Relaxed structures from a DFT study of Ge on P's site at the perfect screw dislocation in GaP (F-43m)

They can include metastable forms and reference structures, such as a clean host or a free molecule. Learned potentials proposed many of the starting structures, and made any amorphous part.

The defect in the dipole's cell (Ga288GeP287, charge -1), relaxed in r2SCAN:
576
Lattice="20.4179 -18.8984 1.9269 19.8643 18.8984 -1.9277 0 0 15.4207" pbc="T T T"
Ga 28.944 9.836 -0.937
P 13.309 8.983 -0.712
P 26.704 9.098 -0.727
Ga 13.307 6.629 -0.644
Ga 15.531 9.792 -0.569
Ga 24.45 13.035 -0.573
P 17.796 5.888 -0.48
P 24.483 5.942 -0.541
Ga 20.018 6.696 -0.465
P 20.008 9.057 -0.506
Ga 22.232 9.864 -0.545
P 15.531 12.15 -0.536
P 22.224 12.227 -0.487
Ga 17.748 12.959 -0.452
Ga 17.826 3.531 -0.34
P 17.737 15.318 -0.31
Ga 19.944 16.135 -0.283
Ga 39.155 0.385 0.024
P 19.874 18.492 -0.028
Ga 5.565 0.46 0.097
Ga 28.863 0.515 0.226
P 24.697 -3.515 0.371
Ga 13.575 -2.842 0.367
P 5.475 2.806 0.369
Ga 34.582 3.464 0.415
Ga 26.933 -2.713 0.472
P 32.363 2.624 0.571
Ga 7.7 3.558 0.608
Ga 11.348 -6.053 0.742
P 11.393 -3.734 0.662
P 7.7 5.926 0.71
P 29.21 -6.701 0.803
Ga 30.079 6.682 0.869
P 9.94 9.038 0.948
P 30.081 9.048 0.943
Ga 9.933 6.677 1.028
P 9.088 -6.701 1.072
Ga 31.428 -5.895 1.165
Ge 31.411 -3.477 1.243
Ga 27.832 3.67 1.245
P 27.825 6.003 1.168
Ga 12.186 9.78 1.18
Ga 25.589 9.883 1.24
P 12.238 2.68 1.295
P 14.44 5.856 1.328
P 25.59 12.251 1.309
Ga 16.664 6.658 1.425
Ga 23.365 6.726 1.394
P 16.657 9.018 1.375
P 23.36 9.088 1.367
Ga 18.879 9.825 1.422
Ga 14.397 12.937 1.378
P 4.557 -3.499 1.52
Ga 33.686 -2.808 1.529
Ga 6.767 -2.662 1.452
P 10.303 -0.552 1.502
P 25.628 2.795 1.519
Ga 14.455 3.495 1.471
P 21.142 5.918 1.47
P 18.871 12.185 1.47
Ga 21.09 12.994 1.465
P 18.949 2.741 1.623
Ga 21.165 3.556 1.606
P 21.063 15.353 1.617
P 33.551 -0.445 1.838
Ga 12.441 0.356 1.845
Ga 25.592 0.421 1.825
P 16.822 -0.435 1.949
P 23.407 -0.382 1.909
Ga 2.198 0.422 1.927
Ga 19.029 0.387 1.898
Ga 35.774 0.372 1.933
P 6.687 -0.323 2.005
P 19.226 -16.156 2.203
Ga 21.439 -15.337 2.217
P 21.329 -3.548 2.199
Ga 16.884 -2.792 2.188
Ga 23.545 -2.731 2.236
P 19.143 -6.717 2.348
P 14.671 -3.605 2.314
P 35.738 2.72 2.296
Ga 4.361 3.589 2.309
P 21.414 -12.977 2.351
Ga 16.933 -12.252 2.395
Ga 23.636 -12.172 2.422
P 16.928 -9.887 2.445
Ga 19.153 -9.079 2.396
Ga 14.681 -5.964 2.443
Ga 21.365 -5.907 2.351
P 14.706 -13.061 2.49
P 23.632 -9.81 2.45
P 25.862 -6.641 2.506
P 28.113 -3.48 2.527
Ga 10.196 -2.8 2.498
Ga 25.858 -8.999 2.577
P 8.825 2.886 2.622
Ga 31.22 3.489 2.628
Ga 12.456 -9.11 2.653
P 12.459 -6.753 2.667
Ga 28.106 -5.85 2.667
P 31.22 5.863 2.726
Ga 8.745 0.566 2.896
Ga 28.891 0.557 2.85
Ga 28.949 9.853 2.92
P 11.08 5.871 3.023
P 32.604 -6.778 3.083
Ga 7.963 -5.862 3.06
P 28.965 2.882 3.125
Ga 11.078 3.501 3.12
Ga 26.71 6.738 3.145
P 26.711 9.1 3.141
P 7.988 -3.485 3.22
Ga 13.312 6.646 3.219
P 13.305 9.006 3.154
Ga 30.355 -2.747 3.261
P 24.485 5.947 3.316
P 20.006 9.05 3.347
Ga 15.531 9.8 3.287
Ga 22.23 9.857 3.31
P 15.524 12.16 3.319
Ga 24.448 13.026 3.276
P 34.836 -3.601 3.438
Ga 24.506 3.585 3.436
P 17.79 5.876 3.374
Ga 20.013 6.689 3.388
P 22.224 12.219 3.366
Ga 17.745 12.965 3.406
Ga 3.409 -2.723 3.505
P 15.59 2.701 3.456
Ga 17.813 3.516 3.516
Ga 37.034 -2.795 3.566
P 22.289 2.776 3.551
P 17.73 15.325 3.554
Ga 19.938 16.143 3.58
P 26.824 -0.329 3.738
P 3.268 -0.377 3.835
P 20.148 -0.407 3.846
P 36.968 -0.433 3.799
Ga 15.63 0.356 3.818
Ga 22.341 0.419 3.817
Ga 39.168 0.387 3.849
P 19.851 18.499 3.841
P 13.383 -0.459 3.918
Ga 32.583 0.344 3.901
Ga 5.447 0.43 3.918
P 22.566 -16.122 4.122
P 18.005 -3.582 4.128
Ga 20.217 -2.762 4.1
Ga 18.092 -15.373 4.161
P 24.674 -3.5 4.229
Ga 13.523 -2.809 4.221
P 5.488 2.8 4.226
P 18.068 -13.012 4.302
Ga 20.29 -12.204 4.286
P 20.28 -9.843 4.326
P 22.496 -6.673 4.304
Ga 18.028 -5.941 4.27
Ga 26.891 -2.674 4.284
P 30.438 -0.54 4.278
Ga 34.594 3.494 4.284
P 24.76 -12.951 4.356
Ga 15.811 -9.11 4.39
Ga 22.506 -9.035 4.362
P 15.808 -6.75 4.355
Ga 24.724 -5.863 4.388
Ga 13.588 -12.271 4.463
Ga 26.985 -12.161 4.525
P 13.589 -9.912 4.532
P 26.985 -9.805 4.528
P 11.278 -3.509 4.497
P 32.38 2.677 4.457
Ga 7.691 3.677 4.503
Ga 11.298 -5.904 4.591
P 7.685 6.007 4.578
Ga 29.224 -9.049 4.747
P 29.232 -6.692 4.662
Ga 30.073 6.667 4.716
P 30.078 9.036 4.792
P 9.943 9.053 4.806
P 9.08 -6.676 4.934
Ga 9.939 6.691 4.882
Ga 31.497 -6.04 4.994
P 27.84 5.926 5.034
P 31.53 -3.723 5.104
Ga 27.843 3.553 5.136
Ga 12.182 9.796 5.057
Ga 25.579 9.888 5.093
P 12.226 2.631 5.18
P 14.436 5.835 5.183
P 16.658 9.013 5.227
P 23.356 9.084 5.222
P 25.576 12.247 5.167
Ga 14.405 12.93 5.247
Ga 6.787 -2.698 5.28
Ga 14.449 3.468 5.336
P 21.138 5.918 5.324
Ga 16.661 6.65 5.28
Ga 23.361 6.721 5.251
Ga 18.882 9.822 5.276
P 18.876 12.185 5.321
Ga 21.098 12.997 5.317
P 4.564 -3.513 5.368
Ga 33.715 -2.851 5.377
P 25.616 2.804 5.375
Ga 8.717 0.525 5.514
P 18.948 2.74 5.473
Ga 21.164 3.558 5.457
P 21.077 15.358 5.467
Ga 25.707 0.454 5.644
P 33.78 -0.49 5.708
P 16.818 -0.443 5.744
Ga 19.015 0.384 5.722
P 6.58 -0.371 5.792
P 23.485 -0.366 5.761
Ga 2.192 0.423 5.813
Ga 35.929 0.359 5.789
Ga 12.352 0.319 5.914
Ga 16.874 -2.796 6.028
P 19.228 -16.156 6.053
Ga 21.44 -15.341 6.068
P 14.663 -3.613 6.137
P 21.337 -3.539 6.065
Ga 23.552 -2.716 6.104
P 35.757 2.704 6.144
Ga 4.359 3.589 6.149
P 21.418 -12.98 6.203
P 19.148 -6.71 6.209
Ga 21.372 -5.9 6.211
Ga 16.94 -12.24 6.254
Ga 23.64 -12.172 6.277
P 16.933 -9.878 6.306
P 23.633 -9.812 6.304
Ga 19.158 -9.072 6.255
Ga 14.678 -5.973 6.283
P 28.088 -3.509 6.343
P 14.716 -13.04 6.358
Ga 25.863 -9.018 6.428
P 25.855 -6.657 6.354
P 8.821 2.764 6.411
Ga 12.451 -9.116 6.474
P 12.45 -6.755 6.463
Ga 28.091 -5.87 6.52
Ga 31.183 3.497 6.507
Ga 10.196 -2.894 6.566
P 30.43 -0.563 6.574
P 31.205 5.869 6.587
Ga 28.944 9.836 6.773
Ga 7.944 -5.875 6.927
Ga 30.342 -2.894 6.902
P 10.29 -0.569 6.909
Ga 11.04 3.502 6.949
P 11.067 5.868 6.872
P 32.595 -6.747 6.993
P 28.961 2.764 7.045
Ga 26.702 6.744 6.972
P 13.311 8.984 6.999
P 26.704 9.098 6.983
P 7.949 -3.512 7.106
Ga 13.308 6.627 7.067
Ga 15.535 9.788 7.141
Ga 24.452 13.034 7.137
P 17.798 5.886 7.231
P 24.483 5.942 7.169
Ga 20.02 6.695 7.245
P 20.01 9.055 7.204
Ga 22.234 9.863 7.165
P 15.534 12.147 7.175
P 22.227 12.225 7.223
P 34.813 -3.61 7.322
P 15.617 2.705 7.318
Ga 24.5 3.58 7.307
Ga 17.752 12.956 7.259
Ga 37.021 -2.797 7.429
Ga 3.425 -2.715 7.355
P 22.281 2.776 7.404
Ga 17.827 3.529 7.371
P 17.735 15.315 7.401
Ga 19.945 16.135 7.427
Ga 32.495 0.313 7.55
Ga 22.331 0.419 7.644
P 3.35 -0.365 7.695
P 20.12 -0.403 7.689
P 26.715 -0.375 7.66
P 36.964 -0.442 7.714
Ga 15.791 0.364 7.669
Ga 39.157 0.385 7.735
P 19.874 18.491 7.683
P 13.64 -0.486 7.755
Ga 5.565 0.462 7.808
P 22.56 -16.119 7.981
Ga 18.101 -15.372 8.016
P 17.986 -3.576 7.981
Ga 20.199 -2.758 7.952
Ga 28.852 0.524 7.953
Ga 20.294 -12.205 8.139
Ga 18.018 -5.936 8.125
P 24.699 -3.513 8.083
Ga 13.575 -2.842 8.078
P 5.476 2.808 8.08
Ga 34.586 3.467 8.123
P 18.073 -13.013 8.156
P 24.762 -12.949 8.214
P 20.285 -9.845 8.18
Ga 15.802 -9.104 8.246
Ga 22.51 -9.037 8.218
P 15.794 -6.741 8.212
P 22.5 -6.677 8.16
Ga 24.728 -5.872 8.245
Ga 26.93 -2.703 8.172
Ga 13.575 -12.255 8.321
P 32.366 2.631 8.281
Ga 7.701 3.559 8.318
Ga 26.983 -12.142 8.411
P 13.57 -9.885 8.388
P 26.987 -9.787 8.398
P 11.393 -3.735 8.372
P 7.702 5.929 8.421
P 29.224 -6.671 8.52
Ga 11.348 -6.053 8.452
Ga 29.231 -9.039 8.61
Ga 30.078 6.683 8.578
Ga 9.934 6.676 8.739
P 9.939 9.041 8.661
P 30.081 9.048 8.654
P 9.088 -6.701 8.782
Ga 31.446 -5.9 8.868
P 27.824 6.005 8.878
Ga 12.181 9.788 8.88
P 31.422 -3.505 8.963
P 12.239 2.679 9.005
Ga 27.832 3.673 8.954
P 14.441 5.854 9.037
Ga 25.589 9.883 8.951
P 25.591 12.251 9.02
Ga 16.666 6.656 9.135
Ga 23.366 6.725 9.105
P 16.659 9.016 9.086
P 23.36 9.088 9.078
Ga 18.882 9.823 9.132
Ga 14.404 12.933 9.089
P 4.561 -3.499 9.229
Ga 33.669 -2.812 9.239
Ga 6.771 -2.662 9.161
P 10.303 -0.552 9.213
P 25.628 2.795 9.229
Ga 14.455 3.493 9.18
P 21.143 5.918 9.181
P 18.873 12.183 9.18
Ga 21.093 12.993 9.174
P 18.95 2.741 9.334
Ga 21.165 3.556 9.317
P 21.07 15.351 9.323
P 33.531 -0.459 9.543
Ga 25.589 0.421 9.538
P 23.404 -0.381 9.619
Ga 2.199 0.421 9.637
Ga 12.441 0.355 9.556
Ga 19.028 0.387 9.609
Ga 35.774 0.355 9.641
P 16.822 -0.435 9.66
P 6.688 -0.323 9.714
P 19.226 -16.157 9.913
Ga 21.439 -15.337 9.928
P 21.328 -3.548 9.908
Ga 16.883 -2.792 9.9
Ga 23.543 -2.73 9.946
P 14.67 -3.605 10.025
P 35.729 2.705 10.004
Ga 4.361 3.588 10.02
P 21.416 -12.977 10.06
Ga 16.934 -12.252 10.105
Ga 23.638 -12.17 10.133
Ga 19.154 -9.079 10.106
P 19.143 -6.717 10.058
Ga 21.365 -5.907 10.061
P 14.708 -13.059 10.201
P 16.929 -9.887 10.155
P 23.636 -9.807 10.16
P 25.866 -6.636 10.217
Ga 14.68 -5.964 10.154
P 28.126 -3.478 10.231
Ga 10.197 -2.8 10.209
Ga 25.863 -8.998 10.29
P 8.825 2.886 10.331
Ga 31.218 3.493 10.34
Ga 12.456 -9.109 10.364
P 12.458 -6.753 10.378
Ga 28.11 -5.854 10.394
P 31.22 5.866 10.436
Ga 28.88 0.569 10.549
Ga 8.745 0.566 10.606
Ga 28.949 9.853 10.631
P 11.08 5.871 10.732
P 32.598 -6.755 10.795
Ga 7.964 -5.862 10.77
P 28.963 2.889 10.837
Ga 11.078 3.501 10.83
P 7.989 -3.485 10.93
Ga 13.31 6.649 10.922
Ga 26.709 6.738 10.856
P 13.301 9.01 10.853
P 26.711 9.1 10.852
Ga 30.344 -2.79 10.952
P 24.485 5.947 11.027
Ga 15.529 9.8 10.995
Ga 22.231 9.857 11.02
P 15.522 12.159 11.032
Ga 24.449 13.026 10.987
P 34.812 -3.607 11.149
Ga 24.506 3.585 11.147
P 17.79 5.877 11.086
Ga 20.013 6.689 11.099
P 20.006 9.05 11.059
P 22.225 12.218 11.077
Ga 17.744 12.963 11.113
Ga 3.414 -2.724 11.213
P 15.59 2.701 11.167
Ga 17.813 3.516 11.227
P 17.737 15.323 11.248
Ga 37.025 -2.796 11.269
P 22.29 2.776 11.262
Ga 19.942 16.141 11.28
P 26.825 -0.328 11.449
P 3.268 -0.378 11.545
P 36.964 -0.438 11.51
Ga 15.63 0.356 11.529
Ga 22.342 0.419 11.53
P 13.383 -0.458 11.629
P 20.148 -0.407 11.557
Ga 5.447 0.428 11.628
Ga 32.586 0.353 11.614
Ga 39.167 0.384 11.559
P 19.85 18.496 11.55
P 22.565 -16.123 11.832
P 18.005 -3.582 11.839
Ga 20.218 -2.762 11.811
Ga 18.086 -15.383 11.871
P 24.683 -3.501 11.928
Ga 13.523 -2.808 11.932
P 30.442 -0.532 11.933
P 5.487 2.798 11.936
P 18.064 -13.02 12.012
Ga 20.287 -12.208 11.996
P 20.279 -9.846 12.035
P 22.495 -6.675 12.013
Ga 18.028 -5.941 11.98
Ga 26.899 -2.673 12.007
Ga 34.594 3.492 11.996
P 24.759 -12.953 12.066
Ga 15.812 -9.11 12.1
Ga 22.505 -9.037 12.072
P 15.808 -6.75 12.066
Ga 24.723 -5.864 12.101
Ga 13.588 -12.271 12.173
Ga 26.984 -12.163 12.237
P 13.589 -9.912 12.242
P 26.984 -9.806 12.241
P 11.278 -3.509 12.208
P 32.379 2.681 12.168
Ga 7.69 3.674 12.213
Ga 11.298 -5.904 12.302
P 7.683 6.003 12.289
P 29.23 -6.695 12.38
Ga 30.073 6.669 12.427
Ga 29.222 -9.053 12.464
P 9.941 9.047 12.518
P 30.078 9.037 12.502
P 9.08 -6.675 12.644
Ga 9.937 6.688 12.592
Ga 31.493 -6.039 12.724
P 27.84 5.928 12.745
P 31.519 -3.721 12.784
Ga 12.181 9.795 12.76
Ga 25.578 9.889 12.804
P 12.226 2.632 12.89
Ga 27.842 3.556 12.851
P 14.433 5.839 12.89
P 16.655 9.015 12.936
P 23.355 9.084 12.933
P 25.575 12.247 12.879
Ga 6.787 -2.698 12.99
Ga 14.447 3.471 13.044
P 21.138 5.918 13.035
Ga 16.659 6.652 12.989
Ga 23.36 6.722 12.961
Ga 18.879 9.824 12.985
P 18.874 12.186 13.031
Ga 14.395 12.937 12.958
Ga 21.096 12.997 13.027
P 4.565 -3.513 13.078
Ga 33.708 -2.852 13.103
P 25.617 2.804 13.086
Ga 8.717 0.524 13.224
P 18.948 2.74 13.184
Ga 21.164 3.559 13.168
P 21.074 15.359 13.174
P 33.778 -0.492 13.416
Ga 19.015 0.385 13.433
Ga 25.711 0.453 13.361
P 6.58 -0.372 13.502
P 16.818 -0.442 13.455
P 23.488 -0.367 13.471
Ga 2.191 0.42 13.522
Ga 35.928 0.356 13.504
Ga 12.352 0.32 13.625
Ga 16.875 -2.796 13.739
P 19.224 -16.16 13.763
Ga 21.437 -15.344 13.778
P 14.664 -3.613 13.848
P 21.342 -3.54 13.772
Ga 23.561 -2.718 13.81
P 21.414 -12.984 13.914
P 19.148 -6.711 13.918
Ga 21.372 -5.901 13.921
P 35.755 2.701 13.856
Ga 4.355 3.583 13.859
Ga 16.939 -12.242 13.964
Ga 23.637 -12.176 13.987
P 16.933 -9.879 14.016
P 23.628 -9.816 14.014
Ga 19.158 -9.073 13.965
Ga 14.678 -5.972 13.994
P 28.061 -3.509 14.035
P 14.715 -13.042 14.068
Ga 25.857 -9.023 14.14
P 25.849 -6.662 14.064
P 8.821 2.763 14.121
Ga 12.451 -9.115 14.185
P 12.45 -6.754 14.173
Ga 28.083 -5.874 14.239
P 30.419 -0.567 14.223
Ga 31.181 3.498 14.224
Ga 10.196 -2.894 14.277
P 31.205 5.87 14.297
Ga 7.943 -5.875 14.638
Ga 30.304 -2.889 14.591
P 10.29 -0.569 14.619
P 11.066 5.867 14.583
P 32.59 -6.76 14.71
Ga 11.039 3.503 14.659
Ga 26.702 6.744 14.684
P 7.948 -3.512 14.817
P 28.96 2.765 14.757
P 34.841 -3.607 15.025
P 15.615 2.708 15.027
Ga 24.501 3.58 15.017
Ga 37.036 -2.799 15.125
Ga 3.423 -2.716 15.064
P 22.281 2.775 15.114
Ga 32.483 0.294 15.261
P 3.349 -0.366 15.405
P 20.122 -0.403 15.399
P 26.721 -0.379 15.373
P 36.965 -0.442 15.426
Ga 15.791 0.366 15.379
Ga 22.333 0.417 15.354
P 13.64 -0.485 15.466
P 22.557 -16.123 15.691
Ga 18.099 -15.374 15.728
P 17.99 -3.576 15.691
Ga 20.205 -2.759 15.661
Ga 20.292 -12.206 15.85
Ga 18.019 -5.937 15.835
P 18.072 -13.015 15.867
P 24.756 -12.957 15.924
P 20.282 -9.846 15.891
Ga 22.507 -9.039 15.928
P 15.795 -6.741 15.922
P 22.497 -6.679 15.87
Ga 13.575 -12.255 16.032
Ga 15.802 -9.104 15.956
Ga 24.725 -5.873 15.956
Ga 26.974 -12.153 16.121
P 13.57 -9.885 16.097
P 26.973 -9.804 16.108
Ga 29.212 -9.051 16.318
